Relaxed structures: PtSeTe on MoTe2

In the stack, the two sheets are strained by up to about 3% to share a cell.

The stack (Mo16Pt13Se13Te45), relaxed in r2SCAN+rVV10:
87
Lattice="13.995 0 0 -6.9975 12.12 0 0 0 24.1659" pbc="T T F"
Te -0.001 2.021 6.981
Te 3.499 2.021 6.983
Te 6.997 2.02 6.985
Te 10.495 2.02 6.983
Te 5.248 5.05 6.984
Te 8.747 5.05 6.984
Te -1.749 5.05 6.984
Te 1.749 5.05 6.984
Te -3.497 8.08 6.982
Te 0 8.08 6.984
Te 3.498 8.079 6.983
Te 6.998 8.079 6.981
Te -5.247 11.111 6.98
Te -1.749 11.11 6.983
Te 1.749 11.109 6.984
Te 5.247 11.109 6.98
Mo 3.499 0.003 8.792
Mo 6.998 0.001 8.798
Mo 13.993 0 8.788
Mo 1.746 3.031 8.795
Mo 5.248 3.03 8.799
Mo 8.746 3.03 8.799
Mo 12.242 3.031 8.795
Mo -3.498 6.061 8.797
Mo -0.001 6.06 8.799
Mo 3.499 6.058 8.797
Mo 7 6.059 8.796
Mo -5.245 9.091 8.79
Mo -1.747 9.092 8.796
Mo 1.75 9.088 8.797
Mo 5.249 9.086 8.791
Mo 3.497 12.118 8.794
Te -0.008 2.017 10.602
Te 3.492 2.023 10.609
Te 6.996 2.02 10.616
Te 10.494 2.014 10.61
Te 1.746 5.049 10.614
Te -1.751 5.05 10.614
Te 5.251 5.051 10.614
Te 8.751 5.052 10.614
Te -3.495 8.087 10.607
Te 0.001 8.081 10.615
Te 3.504 8.075 10.609
Te 7.005 8.082 10.6
Te -5.251 11.115 10.595
Te -1.751 11.115 10.61
Te 1.751 11.105 10.612
Te 5.25 11.103 10.597
Te 8.382 0.485 14.461
Te 4.622 1.411 14.463
Te 0.856 2.349 14.467
Te 11.076 3.281 14.462
Te 7.306 4.208 14.46
Te 3.54 5.143 14.461
Te -0.227 6.075 14.459
Te -3.999 6.999 14.464
Te 6.224 7.936 14.469
Te 2.458 8.876 14.463
Te -1.304 9.8 14.462
Te -5.07 10.731 14.474
Te 5.152 11.675 14.473
Pt 0.311 0.172 15.855
Pt 10.536 1.105 15.855
Pt 6.77 2.036 15.854
Pt 3.003 2.967 15.853
Pt -0.766 3.901 15.852
Pt 9.46 4.831 15.855
Pt 5.691 5.761 15.853
Pt 1.924 6.697 15.851
Pt -1.842 7.627 15.851
Pt 8.383 8.559 15.854
Pt 4.614 9.493 15.854
Pt 0.848 10.426 15.852
Pt -2.918 11.357 15.855
Se 2.464 0.793 17.143
Se 12.69 1.725 17.142
Se 8.921 2.655 17.144
Se 5.156 3.588 17.143
Se 1.388 4.522 17.141
Se -2.38 5.452 17.142
Se 7.846 6.383 17.143
Se 4.079 7.318 17.142
Se 0.309 8.251 17.142
Se -3.458 9.18 17.142
Se 6.769 10.114 17.142
Se 2.999 11.048 17.142
Se -0.767 11.98 17.143
